Relaxed structures: GaAs/GaP on AlP(001)

Each layer is strained to the substrate's lattice, and an alloy is one quasirandom cell.

A superlattice of the two layers (As6Ga12P6), relaxed in r2SCAN:
24
Lattice="3.8629 0 0 0 3.8629 0 0 0 33.6688" pbc="T T T"
Ga 0 0 0.701
As 1.931 0 2.155
Ga 1.931 1.931 3.607
As 0 1.931 5.06
Ga 0 0 6.513
As 1.931 0 7.966
Ga 1.931 1.931 9.419
As 0 1.931 10.871
Ga 0 0 12.324
As 1.931 0 13.777
Ga 1.931 1.931 15.23
As 0 1.931 16.68
Ga 0 0 18.134
P 1.931 0 19.486
Ga 1.931 1.931 20.84
P 0 1.931 22.193
Ga 0 0 23.545
P 1.931 0 24.897
Ga 1.931 1.931 26.25
P 0 1.931 27.603
Ga 0 0 28.956
P 1.931 0 30.31
Ga 1.931 1.931 31.663
P 0 1.931 33.018
